Relaxed surfaces of Ge3Fe7 (R-3m)

Miller indices refer to the conventional cell with roughly a = 4.1 Å, c = 25.1 Å. A slab's termination, or an adsorbate's site, needn't be the most stable one. Unless it was free, the lattice is the bulk crystal's, which may come from another functional.

A (11-20) slab (42 Fe and 18 Ge atoms, net moment 107 μB), relaxed in r2SCAN+rVV10:
60
Lattice="7.0572 0 0 2.3524 8.4284 0 0 0 24.3262" pbc="T T F"
Ge 2.676 3.211 6.528
Ge 6.734 5.218 6.528
Ge 0 0 6.958
Fe 7.336 2.697 7.029
Fe 2.074 5.732 7.029
Fe 4.781 1.64 7.131
Fe 4.628 6.788 7.131
Fe 2.366 0.864 7.196
Fe 7.044 7.564 7.196
Fe 4.705 4.214 7.345
Fe 1.176 4.214 8.838
Fe 3.447 2.632 8.949
Fe 5.963 5.796 8.949
Fe 5.866 0.719 9.099
Ge 5.924 3.109 9.104
Ge 3.486 5.319 9.104
Fe 3.544 7.709 9.099
Ge 3.529 0 9.213
Fe 1.101 1.693 9.223
Fe 8.309 6.736 9.223
Ge 0 0 11.144
Fe 4.652 1.71 11.108
Ge 2.299 3.196 11.059
Fe 4.705 4.214 11.14
Ge 7.111 5.233 11.059
Fe 4.757 6.718 11.108
Fe 2.324 0.788 11.194
Fe 6.99 2.668 11.219
Fe 2.42 5.76 11.219
Fe 7.086 7.641 11.194
Fe 5.853 0.788 13.132
Fe 3.461 2.668 13.107
Fe 5.948 5.76 13.107
Fe 3.557 7.641 13.132
Ge 3.529 0 13.183
Fe 1.124 1.71 13.218
Fe 1.176 4.214 13.186
Fe 8.286 6.718 13.218
Ge 5.827 3.196 13.267
Ge 3.582 5.233 13.267
Ge 0 0 15.113
Fe 4.629 1.693 15.103
Fe 4.78 6.736 15.103
Fe 2.337 0.719 15.227
Ge 2.395 3.109 15.222
Ge 7.014 5.319 15.222
Fe 7.072 7.709 15.227
Fe 6.975 2.632 15.377
Fe 2.434 5.796 15.377
Fe 4.705 4.214 15.488
Fe 1.176 4.214 16.981
Fe 5.894 0.864 17.13
Fe 3.515 7.564 17.13
Fe 1.253 1.64 17.195
Fe 8.157 6.788 17.195
Fe 3.807 2.697 17.298
Fe 5.602 5.732 17.298
Ge 3.529 0 17.368
Ge 6.205 3.211 17.798
Ge 3.205 5.218 17.798

A (0001) slab (28 Fe and 12 Ge atoms, net moment 68.8 μB), relaxed in r2SCAN+rVV10:
40
Lattice="4.0745 0 0 0 7.0572 0 0 0 30.9968" pbc="T T F"
Fe 0 0.17 7.465
Ge 2.037 5.882 7.785
Ge 0 2.55 8.085
Fe 0 4.922 8.685
Fe 2.037 1.183 8.767
Fe 2.037 3.669 9.395
Fe 0 0.108 9.805
Fe 2.037 5.941 10.387
Fe 0 2.485 10.569
Ge 0 4.853 11.258
Ge 2.037 1.145 11.357
Fe 2.037 3.557 11.866
Fe 0 0.04 12.185
Fe 0 2.353 13.016
Fe 2.037 5.899 12.971
Fe 0 4.709 13.868
Fe 2.037 1.183 13.951
Ge 2.037 3.548 14.357
Ge 0 7.041 14.536
Fe 0 2.395 15.504
Fe 2.037 5.838 15.493
Ge 2.037 1.192 16.461
Ge 0 4.685 16.64
Fe 0 7.051 17.046
Fe 2.037 3.524 17.129
Fe 0 2.334 18.025
Fe 2.037 5.88 17.981
Fe 2.037 1.136 18.812
Fe 0 4.676 19.131
Ge 0 0.031 19.639
Ge 2.037 3.38 19.739
Fe 2.037 5.749 20.428
Fe 0 2.293 20.61
Fe 2.037 1.068 21.191
Fe 0 4.565 21.602
Fe 0 7.051 22.23
Fe 2.037 3.311 22.312
Ge 2.037 5.684 22.912
Ge 0 2.351 23.212
Fe 2.037 1.006 23.532

A (1 0 -1 10) slab (35 Fe and 15 Ge atoms, net moment 89.3 μB), relaxed in r2SCAN+rVV10:
50
Lattice="4.0745 0 0 0 14.47 0 0 0 22.7222" pbc="T T F"
Ge 0 3.189 6.782
Ge 0 14.375 7.022
Fe 2.037 1.579 7.244
Fe 2.037 7.403 7.166
Ge 0 8.758 7.198
Fe 2.037 13.074 7.231
Fe 2.037 10.241 7.275
Fe 0 5.894 7.386
Fe 0 11.651 7.404
Fe 2.037 4.169 7.615
Fe 0 1.452 9.055
Ge 2.037 6.016 9.131
Fe 2.037 0.028 9.293
Fe 0 4.318 9.284
Fe 0 10.214 9.281
Fe 0 13.095 9.309
Fe 0 7.273 9.415
Fe 2.037 8.753 9.354
Ge 2.037 11.643 9.355
Ge 2.037 2.716 9.51
Fe 0 2.832 11.324
Fe 2.037 4.34 11.268
Ge 0 8.834 11.258
Fe 2.037 13.108 11.291
Ge 0 0 11.361
Fe 2.037 1.362 11.431
Fe 2.037 7.235 11.361
Fe 0 11.638 11.399
Ge 0 5.636 11.464
Fe 2.037 10.13 11.454
Ge 2.037 11.754 13.212
Fe 0 7.197 13.307
Fe 0 1.375 13.413
Ge 2.037 2.827 13.367
Fe 0 4.256 13.441
Fe 2.037 5.717 13.368
Fe 0 10.152 13.438
Fe 2.037 14.442 13.429
Ge 2.037 8.454 13.591
Fe 0 13.018 13.667
Fe 2.037 10.301 15.107
Fe 0 2.819 15.318
Fe 0 8.576 15.336
Fe 2.037 4.229 15.447
Fe 2.037 1.396 15.491
Ge 0 5.712 15.524
Fe 2.037 12.891 15.479
Fe 2.037 7.067 15.556
Ge 0 0.095 15.7
Ge 0 11.281 15.94

A (01-15) slab (28 Fe and 12 Ge atoms, net moment 72.2 μB), relaxed in r2SCAN+rVV10 with the first 15 atoms held:
40
Lattice="4.0745 0 0 2.0372 10.2773 0 0 0 25.7143" pbc="T T F"
Ge 4.074 4.11 11.344
Ge 4.074 0.182 11.471
Fe 2.037 2.258 11.486
Fe 4.074 8.383 11.457
Ge 2.037 6.53 11.598
Fe 2.037 0.113 12.858
Fe 2.037 4.311 12.918
Fe 4.074 6.278 12.857
Fe 4.074 2.343 12.979
Fe 2.037 8.508 12.979
Ge 2.037 2.091 14.238
Fe 4.074 0.239 14.379
Fe 2.037 6.364 14.351
Ge 4.074 8.44 14.365
Ge 4.074 4.511 14.492
Fe 2.037 4.003 7.141
Ge 4.075 10.131 7.096
Fe 4.074 2.353 7.173
Fe 2.038 8.562 7.201
Ge 2.038 6.291 8.22
Fe 4.075 0.178 8.644
Fe 4.075 4.281 8.588
Fe 4.075 8.192 8.622
Ge 2.037 2.155 8.688
Fe 2.037 8.328 9.947
Fe 2.037 0.065 10.001
Fe 4.074 2.18 9.998
Fe 2.038 4.497 9.995
Fe 4.075 6.263 10.132
Fe 2.038 4.256 15.734
Fe 4.074 6.456 15.848
Fe 2.037 8.409 15.755
Fe 4.074 2.28 15.874
Fe 2.036 0.354 15.997
Fe 4.074 8.483 17.105
Fe 4.076 4.398 17.172
Ge 2.037 6.373 17.188
Ge 2.036 10.162 17.345
Ge 2.039 3.054 17.822
Fe 4.076 2.031 18.308

A (11-23) slab (42 Fe and 18 Ge atoms, net moment 107.1 μB), relaxed in r2SCAN+rVV10 with the first 22 atoms held:
60
Lattice="7.0572 0 0 -1.1762 8.6711 0 0 0 25.8039" pbc="T T F"
Fe 5.881 4.195 10.813
Fe 1.176 5.094 11.03
Fe 3.529 6.04 11.259
Ge 5.881 6.757 11.432
Fe 1.176 7.473 11.606
Fe 3.529 8.419 11.834
Fe 0 0.647 12.052
Ge 2.352 1.147 12.172
Fe 4.705 2.182 12.422
Ge 0 3.217 12.673
Fe 2.352 3.716 12.793
Fe 4.705 4.615 13.011
Fe 0 5.561 13.239
Ge 2.352 6.278 13.413
Fe 4.705 6.994 13.586
Fe 0 7.941 13.815
Fe 3.529 0.169 14.032
Ge 5.881 0.668 14.152
Fe 1.176 1.703 14.403
Ge 3.529 2.738 14.653
Fe 5.881 3.237 14.774
Fe 1.176 4.136 14.991
Fe 1.116 6.268 7.255
Fe 3.474 6.943 7.313
Ge 5.853 7.889 7.448
Ge 2.729 2.313 7.687
Fe 1.16 8.598 7.773
Fe 4.775 0.663 7.981
Fe 0.282 1.746 8.134
Ge -0.081 4.229 8.455
Fe 2.409 4.687 8.597
Fe 4.795 3.128 8.715
Fe 4.722 5.622 9.104
Fe -0.003 6.499 9.289
Ge 2.351 7.222 9.496
Fe 4.689 7.964 9.65
Fe 1.136 0.18 9.926
Fe 3.454 1.197 9.965
Ge 5.918 1.603 10.218
Fe 1.199 2.645 10.308
Ge 3.454 3.733 10.666
Fe 3.544 5.091 15.35
Ge 5.923 5.783 15.327
Fe 1.23 6.466 15.621
Fe 3.59 7.502 15.717
Ge 2.533 0.141 16.178
Fe 4.823 1.353 16.301
Fe 5.805 8.578 16.423
Ge 0.133 2.584 16.697
Fe 2.462 3.355 16.902
Fe 4.898 3.805 17.066
Fe 0.254 4.944 17.311
Fe 5.133 6.384 17.525
Ge 2.692 5.751 17.701
Fe 0.554 7.222 17.941
Fe 1.447 1.089 18.05
Fe 3.33 8.247 18.082
Fe 5.936 1.58 18.45
Ge 3.626 2.015 18.576
Ge 5.682 8.166 19.08

A (10-17) slab (35 Fe and 15 Ge atoms, net moment 88.1 μB), relaxed in r2SCAN+rVV10 with the first 18 atoms held:
50
Lattice="4.0745 0 0 -2.0372 11.7825 0 0 0 26.4343" pbc="T T F"
Ge 2.037 11.173 10.953
Fe 2.037 0.58 11.436
Fe 0 2.064 11.631
Fe 2.037 3.582 11.792
Ge 0 4.931 12.118
Fe 2.037 6.281 12.445
Fe 0 7.799 12.606
Fe 2.037 9.283 12.801
Ge 0 10.472 13.283
Fe 0 0.273 13.38
Ge 2.037 1.857 13.478
Fe 0 3.046 13.96
Fe 2.037 4.53 14.155
Fe 0 6.048 14.316
Ge 2.037 7.397 14.642
Fe 0 8.746 14.969
Fe 2.037 10.265 15.13
Fe 0 11.748 15.325
Ge 0 0.014 7.171
Fe 2.037 1.468 7.279
Fe 0 2.879 7.76
Fe 2.037 4.304 7.875
Ge 0 5.618 7.909
Ge 0 8.706 8.156
Fe 2.037 7.155 8.378
Fe 2.037 9.788 8.895
Fe 0 11.41 9.033
Fe 0 1.102 9.337
Ge 2.037 2.445 9.632
Fe 0 3.912 9.887
Fe 2.037 5.34 10.133
Fe 0 6.776 10.173
Fe 0 9.583 10.735
Ge 2.037 8.002 10.769
Ge 0 1.149 15.788
Fe 2.037 2.78 15.972
Ge 0 4.361 15.964
Fe 2.037 5.551 16.615
Fe 0 6.986 16.599
Fe 2.037 8.405 16.88
Ge 0 9.893 17.071
Fe 2.037 0.99 17.63
Fe 0 2.61 17.716
Fe 2.037 11.326 17.664
Fe 0 5.171 18.374
Ge 2.037 3.56 18.602
Fe 0 8.013 18.81
Ge 2.037 6.696 18.908
Fe 2.037 9.345 19.035
Fe 0 10.769 19.356

A (1 1 -2 12) slab (49 Fe and 21 Ge atoms, net moment 129.3 μB), relaxed in r2SCAN+rVV10:
70
Lattice="7.0572 0 0 2.3524 11.7236 0 0 0 25.306" pbc="T T F"
Fe 6.803 10.403 6.888
Ge 4.709 11.572 7.341
Ge 6.257 8.099 7.61
Fe 9.299 11.495 7.788
Fe 3.83 9.238 7.906
Fe 4.608 0.588 8.352
Fe 8.394 9.343 8.392
Fe 7.431 5.989 8.509
Ge 1.199 3.635 8.735
Ge 2.517 7.087 8.802
Fe 5.848 3.875 8.961
Fe 2.292 1.418 9.195
Fe 6.03 10.147 9.194
Fe 6.855 1.633 9.424
Fe 4.69 7.826 9.541
Fe 3.339 4.787 9.646
Fe 3.633 10.859 9.676
Fe 7.15 8.035 10.138
Ge 4.44 2.404 10.16
Ge 8.27 11.128 10.165
Ge 5.741 5.766 10.359
Fe 2.49 8.812 10.612
Fe 8.23 5.957 10.804
Fe 3.563 0.159 10.977
Fe 6.969 3.424 11.182
Fe 3.502 6.604 11.446
Ge 4.818 9.528 11.432
Ge 1.238 1.092 11.475
Ge 2.304 4.109 11.833
Fe 7.161 9.868 11.823
Fe 5.903 1.338 11.933
Fe 4.732 4.256 12.029
Fe 5.876 7.333 12.141
Fe 2.439 10.532 12.411
Fe 3.529 2.009 12.653
Ge 8.233 7.871 12.653
Fe 6.971 5.209 12.895
Fe 3.534 8.408 13.165
Fe 4.678 11.485 13.277
Fe 1.154 2.679 13.373
Fe 2.249 5.873 13.483
Ge 7.105 11.632 13.473
Ge 5.819 2.926 13.831
Ge 4.592 6.214 13.875
Fe 5.908 9.137 13.86
Fe 7.146 0.593 14.124
Fe 3.494 3.859 14.329
Fe 8.237 9.784 14.502
Fe 6.92 6.929 14.694
Ge 3.669 9.975 14.947
Ge 2.617 1.614 15.146
Ge 1.139 4.613 15.141
Fe 2.26 7.706 15.168
Fe 5.776 4.882 15.63
Fe 6.071 10.954 15.66
Fe 4.72 7.915 15.765
Fe 7.259 2.384 15.882
Fe 4.765 2.599 16.111
Fe 3.379 5.594 16.112
Fe 1.209 0.143 16.345
Ge 6.893 8.654 16.504
Ge 5.858 0.382 16.571
Fe 1.979 9.752 16.797
Fe 8.072 6.398 16.914
Fe 2.45 3.43 16.954
Fe 5.58 6.504 17.4
Fe 7.168 4.247 17.518
Ge 3.153 7.642 17.696
Ge 4.7 4.169 17.965
Fe 2.607 5.338 18.418

A (11-29) slab (49 Fe and 21 Ge atoms, net moment 123.8 μB), relaxed in r2SCAN+rVV10 with the first 28 atoms held:
70
Lattice="7.0572 0 0 -1.1762 10.4111 0 0 0 26.8887" pbc="T T F"
Fe 2.352 4.173 11.271
Ge 5.881 0.844 11.373
Fe 1.176 7.925 11.475
Ge 4.705 4.589 11.572
Fe 1.176 1.44 11.806
Fe 3.529 8.674 12.018
Fe 0 5.451 12.197
Fe 3.529 2.229 12.377
Fe 5.881 9.462 12.589
Ge 2.352 6.313 12.823
Fe 5.881 2.977 12.92
Ge 1.176 10.059 13.022
Fe 4.705 6.729 13.124
Ge 1.176 3.393 13.222
Fe 4.705 0.244 13.455
Fe 0 7.478 13.667
Fe 3.529 4.255 13.847
Fe 0 1.033 14.026
Fe 2.352 8.266 14.239
Ge 5.881 5.117 14.472
Fe 2.352 1.781 14.569
Ge 4.705 8.863 14.671
Fe 1.176 5.533 14.773
Ge 4.705 2.197 14.871
Fe 0 9.46 15.104
Fe 3.529 6.282 15.316
Fe 0 3.059 15.496
Fe 2.352 10.248 15.676
Fe 1.128 1.812 7.343
Fe 3.457 2.513 7.626
Ge 5.907 9.862 7.872
Ge 5.818 3.313 8.081
Fe 2.371 0.029 8.336
Fe 1.119 3.828 8.593
Fe 4.76 0.636 8.814
Fe 0.011 7.93 9.015
Fe 3.602 4.483 9.186
Fe 0.022 1.418 9.333
Ge 2.449 8.592 9.311
Ge 1.624 6.025 9.379
Fe 6.255 5.459 9.668
Ge 2.385 2.059 9.834
Fe 4.732 9.113 9.836
Fe 4.731 2.622 10.202
Fe 0.008 9.885 10.457
Fe 3.672 6.664 10.55
Fe 0.003 3.371 10.79
Fe 3.539 0.157 10.898
Ge 5.894 7.495 11.163
Fe 5.872 7.012 15.886
Ge 2.311 4.056 16.247
Fe 5.807 0.53 16.293
Ge 1.161 7.708 16.292
Ge 1.127 0.963 16.434
Fe 4.69 4.224 16.478
Fe 3.542 8.31 16.877
Fe -0.038 5.076 16.981
Fe 3.487 1.955 17.093
Fe 5.967 9.039 17.157
Fe 2.359 6.034 17.7
Fe 1.081 2.778 17.849
Fe 1.162 9.914 17.833
Ge 4.787 6.203 18.02
Ge 5.763 2.798 18.07
Fe -0.011 7.093 18.404
Ge 4.545 0.033 18.493
Fe 6.939 0.592 18.633
Fe 2.159 8.091 18.92
Fe 4.689 8.452 19.041
Ge -0.11 9.123 19.729

A (10-11) slab (42 Fe and 18 Ge atoms, net moment 108.3 μB), relaxed in r2SCAN+rVV10:
60
Lattice="8.1489 0 0 -2.0372 8.5101 0 0 0 24.6242" pbc="T T F"
Ge 6.121 8.155 7.265
Fe 6.105 5.628 7.53
Ge 2.056 3.181 7.588
Ge 6.099 3.156 7.559
Fe 2.037 5.71 7.624
Fe 2.131 0.769 8.049
Fe 6.034 0.775 8.012
Fe 0.025 4.425 8.694
Fe 4.059 4.487 8.684
Fe -0.123 6.88 8.671
Fe 4.194 6.911 8.668
Fe 0.005 1.884 8.972
Fe 4.082 1.994 9.111
Fe 2.038 8.02 9.16
Fe 6.116 8.029 9.72
Ge 6.109 5.585 9.933
Fe 6.148 2.985 10.019
Ge 2.034 5.659 9.98
Fe 2.012 2.974 10.058
Ge 2.101 0.376 10.6
Ge 6.056 0.441 10.554
Ge 4.085 3.78 11.124
Fe -0.029 6.329 11.109
Fe 4.097 6.387 11.087
Ge -0.002 3.748 11.151
Fe 4.07 1.408 11.544
Fe 0.013 1.373 11.572
Fe 2.028 7.493 12.049
Fe 6.114 7.476 12.147
Fe 2.037 4.987 12.312
Fe 6.112 4.987 12.312
Fe 6.109 2.497 12.478
Fe 2.047 2.48 12.575
Fe 2.042 0.055 13.08
Fe 6.099 0.09 13.052
Fe -0.022 3.586 13.538
Fe 4.103 3.644 13.515
Ge -0.011 6.193 13.501
Ge 4.076 6.225 13.473
Ge 4.011 1.087 14.024
Ge 0.056 1.022 14.07
Ge 2.041 4.315 14.644
Fe 2.063 6.999 14.566
Fe 6.076 6.988 14.605
Ge 6.114 4.388 14.691
Fe 6.108 1.945 14.904
Fe 2.037 1.953 15.464
Fe -0.007 7.979 15.514
Fe 4.069 8.089 15.652
Fe 0.016 5.486 15.94
Fe 4.049 5.548 15.93
Fe -0.119 3.062 15.957
Fe 4.197 3.093 15.953
Fe 0.078 0.688 16.612
Fe 3.981 0.694 16.575
Fe 2.038 4.263 17
Ge 2.018 6.792 17.036
Fe 6.119 4.345 17.094
Ge 6.124 6.817 17.065
Ge 6.102 1.818 17.359

A (10-14) slab (28 Fe and 12 Ge atoms, net moment 71.4 μB), relaxed in r2SCAN+rVV10:
40
Lattice="4.0745 0 0 0 9.6526 0 0 0 25.9525" pbc="T T F"
Ge 2.037 3.192 7.125
Fe 0 2.018 7.498
Fe 0 7.014 7.471
Ge 2.037 5.752 7.674
Fe 0 4.449 8.173
Fe 2.037 8.099 8.293
Ge 0 9.403 8.384
Fe 2.037 1.158 8.861
Fe 2.037 3.847 9.726
Fe 0 2.466 9.76
Fe 0 7.193 9.815
Fe 2.037 8.811 10.525
Ge 0 4.886 10.709
Fe 0 0.424 10.913
Fe 2.037 6.486 11.27
Ge 2.037 1.706 11.417
Ge 0 8.036 12.119
Fe 0 2.931 12.153
Fe 2.037 4.307 12.482
Fe 0 5.674 12.979
Fe 2.037 9.138 12.974
Fe 0 0.852 13.47
Fe 2.037 2.228 13.799
Ge 2.037 6.776 13.833
Ge 0 3.453 14.536
Fe 0 8.326 14.683
Fe 2.037 4.736 15.039
Ge 2.037 0.273 15.244
Fe 0 6.001 15.427
Fe 2.037 7.62 16.137
Fe 0 1.312 16.226
Fe 2.037 2.693 16.193
Fe 0 4.001 17.091
Ge 2.037 5.409 17.569
Fe 0 6.713 17.66
Fe 2.037 0.711 17.779
Ge 0 9.06 18.278
Fe 2.037 3.142 18.455
Fe 2.037 7.798 18.482
Ge 0 1.968 18.827
